Relaxed structures: Cd2SnSiAs4

Films of Cd2SnSiAs4 with (100) faces were cut to different thicknesses. Each has the bulk's composition, and bare surfaces. The in-plane lattice was held at the bulk's, and all atoms relaxed.

The (100) surface of Cd2SnSiAs4 (I-4), 6.0 Å film, relaxed in HSE06 (VASP):
16
Lattice="6.021 0 0 0 11.4988 0 0 0 18.7589" pbc="T T F"
As 1.736 3.152 6.542
As 3.863 1.784 6.771
Cd 2.751 5.32 7.555
Sn 2.386 0.057 8.144
Si 5.851 2.692 8.165
Cd 0.324 9.477 8.391
As 1.891 7.394 8.866
As 4.851 4.62 9.066
As 4.181 10.369 9.693
As 1.12 1.645 9.893
Cd 2.686 3.728 10.368
Sn 0.624 5.807 10.615
Si 3.18 8.442 10.594
Cd 0.26 11.069 11.204
As 5.169 7.534 11.988
As 1.275 8.902 12.217

The (100) surface of Cd2SnSiAs4 (I-4), 6.0 Å film, relaxed in PBEsol (GPAW):
16
Lattice="5.9794 0 0 0 11.5092 0 0 0 18.7589" pbc="T T F"
As 1.732 3.152 6.556
As 3.843 1.772 6.777
Cd 2.683 5.313 7.578
Sn 2.324 0.045 8.14
Si 5.798 2.694 8.17
Cd 0.298 9.468 8.507
As 1.882 7.409 8.843
As 4.829 4.675 9.025
As 4.14 10.43 9.734
As 1.108 1.655 9.916
Cd 2.692 3.713 10.252
Sn 0.666 5.8 10.619
Si 3.172 8.448 10.588
Cd 0.307 11.067 11.181
As 5.126 7.526 11.982
As 1.258 8.907 12.203

The (100) surface of Cd2SnSiAs4 (I-4), 6.0 Å film, relaxed in r2SCAN (VASP):
16
Lattice="6.0269 0 0 0 11.5078 0 0 0 18.7589" pbc="T T F"
As 1.739 3.17 6.515
As 3.868 1.786 6.746
Cd 2.734 5.324 7.56
Sn 2.375 0.035 8.108
Si 5.854 2.705 8.145
Cd 0.304 9.46 8.451
As 1.897 7.394 8.89
As 4.87 4.648 9.046
As 4.17 10.402 9.713
As 1.117 1.64 9.869
Cd 2.71 3.706 10.308
Si 3.186 8.459 10.614
Sn 0.639 5.789 10.651
Cd 0.28 11.078 11.199
As 5.172 7.54 12.013
As 1.274 8.924 12.244

The (100) surface of Cd2SnSiAs4 (I-4), 9.0 Å film, relaxed in HSE06 (VASP):
24
Lattice="6.021 0 0 0 11.4988 0 0 0 21.7486" pbc="T T F"
As 1.846 3.401 6.396
As 3.938 1.924 6.539
Si 6.001 2.771 7.948
Sn 2.587 11.459 7.875
Cd 2.648 5.281 8.003
Cd 0.542 9.443 8.186
As 4.76 4.368 9.219
As 1.651 7.321 9.4
As 4.252 9.973 9.394
As 1.275 1.534 9.472
Cd 3.011 3.002 10.874
Sn 0 5.922 10.874
Si 3.011 8.573 10.874
Cd 0 11.289 10.874
As 4.746 1.534 12.277
As 4.37 7.321 12.349
As 1.769 9.973 12.355
As 1.261 4.368 12.529
Cd 5.479 9.443 13.562
Cd 3.374 5.281 13.746
Si 0.02 2.771 13.801
Sn 3.434 11.459 13.873
As 2.083 1.924 15.209
As 4.175 3.401 15.353

The (100) surface of Cd2SnSiAs4 (I-4), 9.0 Å film, relaxed in PBEsol (GPAW):
24
Lattice="5.9794 0 0 0 11.5092 0 0 0 21.7486" pbc="T T F"
As 1.834 3.397 6.438
As 3.919 1.929 6.569
Sn 2.564 11.492 7.926
Si 5.949 2.761 7.992
Cd 2.582 5.263 8.045
Cd 0.575 9.494 8.249
As 4.695 4.379 9.235
As 1.634 7.327 9.364
As 4.23 9.96 9.385
As 1.26 1.541 9.553
Cd 2.99 3.043 10.874
Sn 0 5.94 10.874
Si 2.99 8.556 10.874
Cd 0 11.234 10.874
As 4.72 1.541 12.196
As 4.346 7.327 12.385
As 1.749 9.96 12.364
As 1.284 4.379 12.514
Cd 5.404 9.494 13.5
Cd 3.398 5.263 13.703
Si 0.03 2.761 13.757
Sn 3.416 11.492 13.823
As 2.06 1.929 15.179
As 4.145 3.397 15.311

The (100) surface of Cd2SnSiAs4 (I-4), 9.0 Å film, relaxed in r2SCAN (VASP):
24
Lattice="6.0269 0 0 0 11.5078 0 0 0 21.7486" pbc="T T F"
As 1.849 3.414 6.386
As 3.952 1.932 6.522
Si 6.012 2.775 7.948
Sn 2.593 11.464 7.858
Cd 2.638 5.279 8.009
Cd 0.547 9.463 8.202
As 4.76 4.369 9.216
As 1.655 7.327 9.392
As 4.256 9.978 9.393
As 1.279 1.529 9.472
Cd 3.013 3.003 10.874
Sn 0 5.927 10.874
Si 3.013 8.573 10.874
Cd 0 11.287 10.874
As 4.748 1.529 12.277
As 4.372 7.327 12.357
As 1.771 9.978 12.356
As 1.267 4.369 12.532
Cd 5.48 9.463 13.547
Cd 3.389 5.279 13.739
Si 0.015 2.775 13.801
Sn 3.433 11.464 13.891
As 2.075 1.932 15.226
As 4.178 3.414 15.363

The (100) surface of Cd2SnSiAs4 (I-4), 12.0 Å film, relaxed in HSE06 (VASP):
32
Lattice="6.021 0 0 0 11.4988 0 0 0 24.7383" pbc="T T F"
As 1.807 3.392 6.371
As 3.873 1.888 6.515
Sn 2.508 11.406 7.805
Si 5.971 2.733 7.909
Cd 2.644 5.272 7.967
Cd 0.484 9.374 8.272
As 4.784 4.359 9.17
As 1.21 1.477 9.441
As 1.715 7.297 9.419
As 4.255 10.147 9.406
Cd 3.041 2.931 10.696
Si 3.104 8.65 10.815
Sn 0.063 5.829 10.881
Cd 5.896 11.443 11.049
As 4.496 7.379 12.214
As 1.653 9.913 12.268
As 4.536 1.63 12.524
As 1.358 4.163 12.471
Cd 3.135 5.693 13.69
Sn 2.947 0.079 13.858
Si 5.928 2.901 13.923
Cd 5.99 8.681 14.042
As 1.295 1.547 15.32
As 4.776 4.398 15.332
As 1.801 7.226 15.297
As 4.248 10.108 15.568
Cd 2.527 3.625 16.466
Si 3.061 8.482 16.829
Cd 0.366 11.021 16.771
Sn 0.502 5.657 16.934
As 5.159 7.637 18.223
As 1.203 9.141 18.367

The (100) surface of Cd2SnSiAs4 (I-4), 12.0 Å film, relaxed in PBEsol (GPAW):
32
Lattice="5.9794 0 0 0 11.5092 0 0 0 24.7383" pbc="T T F"
As 1.794 3.396 6.408
As 3.846 1.888 6.545
Sn 2.467 11.408 7.82
Si 5.921 2.724 7.947
Cd 2.574 5.245 8.023
Cd 0.483 9.396 8.38
As 4.736 4.387 9.18
As 1.712 7.299 9.415
As 4.227 10.199 9.448
As 1.212 1.473 9.492
Cd 3.042 2.948 10.662
Si 3.09 8.657 10.834
Sn 0.07 5.843 10.909
Cd 5.876 11.439 11.082
As 4.47 7.394 12.268
As 1.605 9.887 12.295
As 1.385 4.133 12.443
As 4.499 1.639 12.47
Cd 3.093 5.684 13.657
Sn 2.92 0.089 13.829
Si 5.879 2.902 13.904
Cd 5.927 8.702 14.077
As 1.777 7.227 15.246
As 1.277 1.544 15.323
As 4.742 4.444 15.291
As 4.233 10.142 15.559
Cd 2.507 3.641 16.358
Cd 0.415 11 16.715
Si 3.048 8.479 16.792
Sn 0.523 5.653 16.918
As 5.123 7.643 18.194
As 1.195 9.151 18.33

The (100) surface of Cd2SnSiAs4 (I-4), 12.0 Å film, relaxed in r2SCAN (VASP):
32
Lattice="6.0269 0 0 0 11.5078 0 0 0 24.7383" pbc="T T F"
As 1.808 3.404 6.357
As 3.883 1.893 6.495
Sn 2.505 11.401 7.771
Si 5.983 2.735 7.906
Cd 2.631 5.265 7.97
Cd 0.473 9.382 8.311
As 4.791 4.37 9.157
As 1.217 1.465 9.433
As 1.727 7.301 9.415
As 4.251 10.174 9.417
Cd 3.052 2.931 10.672
Si 3.108 8.661 10.82
Sn 0.064 5.837 10.883
Cd 5.912 11.451 11.059
As 4.5 7.393 12.225
As 1.644 9.907 12.278
As 4.541 1.639 12.513
As 1.37 4.153 12.46
Cd 3.129 5.697 13.68
Sn 2.949 0.083 13.855
Si 5.933 2.907 13.919
Cd 5.989 8.685 14.066
As 1.286 1.547 15.323
As 4.789 4.42 15.321
As 1.796 7.219 15.306
As 4.25 10.124 15.581
Cd 2.54 3.628 16.427
Si 3.057 8.489 16.832
Cd 0.382 11.019 16.768
Sn 0.509 5.647 16.967
As 5.157 7.647 18.243
As 1.206 9.158 18.381

The (100) surface of Cd2SnSiAs4 (I-4), 14.9 Å film, relaxed in HSE06 (VASP):
40
Lattice="6.021 0 0 0 11.4988 0 0 0 27.728" pbc="T T F"
As 1.823 3.372 6.356
As 3.895 1.871 6.504
Sn 2.53 11.42 7.818
Si 5.992 2.718 7.901
Cd 2.637 5.251 7.968
Cd 0.504 9.401 8.215
As 4.773 4.319 9.16
As 1.682 7.299 9.374
As 4.273 10.119 9.386
As 1.243 1.495 9.454
Cd 3.065 2.929 10.773
Sn 0.026 5.834 10.833
Si 3.096 8.62 10.776
Cd 5.913 11.435 11.015
As 4.416 7.311 12.2
As 1.691 9.912 12.221
As 1.383 4.275 12.445
As 4.599 1.596 12.54
Sn 3.011 0.005 13.864
Si 0 2.951 13.864
Cd 3.011 5.783 13.864
Cd 0 8.635 13.864
As 1.422 1.596 15.188
As 4.638 4.275 15.283
As 1.605 7.311 15.528
As 4.33 9.912 15.507
Cd 0.108 11.435 16.713
Sn 5.995 5.834 16.895
Cd 2.956 2.929 16.955
Si 2.925 8.62 16.952
As 4.778 1.495 18.274
As 1.748 10.119 18.342
As 4.339 7.299 18.354
As 1.248 4.319 18.567
Cd 5.517 9.401 19.513
Si 0.029 2.718 19.827
Cd 3.384 5.251 19.76
Sn 3.491 11.42 19.91
As 2.126 1.871 21.224
As 4.198 3.372 21.372

The (100) surface of Cd2SnSiAs4 (I-4), 14.9 Å film, relaxed in PBEsol (GPAW):
40
Lattice="5.9794 0 0 0 11.5092 0 0 0 27.728" pbc="T T F"
As 1.814 3.379 6.404
As 3.871 1.87 6.543
Si 5.944 2.71 7.945
Sn 2.494 11.437 7.86
Cd 2.57 5.227 8.038
Cd 0.515 9.433 8.313
As 4.715 4.329 9.19
As 1.669 7.303 9.375
As 4.25 10.151 9.425
As 1.241 1.504 9.524
Cd 3.057 2.945 10.783
Si 3.078 8.619 10.801
Sn 0.027 5.841 10.862
Cd 5.877 11.43 11.041
As 1.656 9.915 12.238
As 4.385 7.315 12.255
As 1.409 4.268 12.449
As 4.569 1.598 12.513
Sn 2.99 0.012 13.864
Si 0 2.952 13.864
Cd 2.99 5.778 13.864
Cd 0 8.652 13.864
As 1.411 1.598 15.215
As 4.57 4.268 15.279
As 1.595 7.315 15.473
As 4.323 9.915 15.49
Cd 0.102 11.43 16.687
Cd 2.922 2.945 16.945
Sn 5.953 5.841 16.866
Si 2.901 8.619 16.927
As 4.739 1.504 18.204
As 1.73 10.151 18.303
As 4.311 7.303 18.353
As 1.264 4.329 18.538
Cd 5.464 9.433 19.415
Cd 3.41 5.227 19.69
Si 0.036 2.71 19.783
Sn 3.485 11.437 19.867
As 2.108 1.87 21.185
As 4.166 3.379 21.324

The (100) surface of Cd2SnSiAs4 (I-4), 14.9 Å film, relaxed in r2SCAN (VASP):
40
Lattice="6.0269 0 0 0 11.5078 0 0 0 27.728" pbc="T T F"
As 1.823 3.383 6.338
As 3.905 1.874 6.482
Sn 2.531 11.422 7.794
Si 6.003 2.722 7.894
Cd 2.623 5.245 7.968
Cd 0.503 9.415 8.24
As 4.776 4.326 9.146
As 1.248 1.492 9.446
As 1.689 7.303 9.367
As 4.273 10.133 9.39
Cd 3.072 2.932 10.759
Sn 0.025 5.838 10.832
Si 3.099 8.624 10.778
Cd 5.921 11.444 11.013
As 4.417 7.318 12.209
As 1.687 9.918 12.219
As 1.392 4.271 12.443
As 4.607 1.602 12.531
Sn 3.013 0.01 13.864
Si 0 2.954 13.864
Cd 3.013 5.78 13.864
Cd 0 8.647 13.864
As 1.42 1.602 15.197
As 4.635 4.271 15.285
As 1.61 7.318 15.519
As 4.34 9.918 15.509
Cd 0.106 11.444 16.715
Sn 6.002 5.838 16.896
Cd 2.955 2.932 16.969
Si 2.928 8.624 16.95
As 4.779 1.492 18.282
As 1.754 10.133 18.338
As 4.338 7.303 18.361
As 1.251 4.326 18.582
Cd 5.524 9.415 19.488
Si 0.024 2.722 19.834
Cd 3.404 5.245 19.76
Sn 3.496 11.422 19.934
As 2.122 1.874 21.246
As 4.204 3.383 21.39
